Relaxed structures from a DFT study of gaseous TaCl(NH2); name: amidochlorotantalum

They can include metastable forms and fragments. An ion may have rearranged or come apart. Learned potentials proposed many of the starting structures.

The neutral form of TaCl(NH2) (1 Cl, 2 H, 1 N and 1 Ta atoms, doublet), relaxed in ωB97X-D3(BJ):
5
pbc="F F F"
Ta 0.915 0.02 -0.48
Cl 2.399 -1.538 -1.249
N -0.785 0.36 0.402
H -1.544 -0.192 0.773
H -0.985 1.351 0.555

The cation of TaCl(NH2) (1 Cl, 2 H, 1 N and 1 Ta atoms, charge +1, triplet), relaxed in ωB97X-D3(BJ):
5
pbc="F F F"
Ta 1.092 0.454 -0.282
Cl 2.064 -1.273 -1.272
N -0.675 0.299 0.41
H -1.15 -0.56 0.676
H -1.332 1.079 0.468

The anion of TaCl(NH2) (1 Cl, 2 H, 1 N and 1 Ta atoms, charge -1, triplet), relaxed in ωB97X-D3(BJ):
5
pbc="F F F"
Ta 0.768 -0.29 -0.519
Cl 2.566 -1.512 -1.508
N -0.813 0.424 0.504
H -1.398 0.008 1.212
H -1.123 1.371 0.311
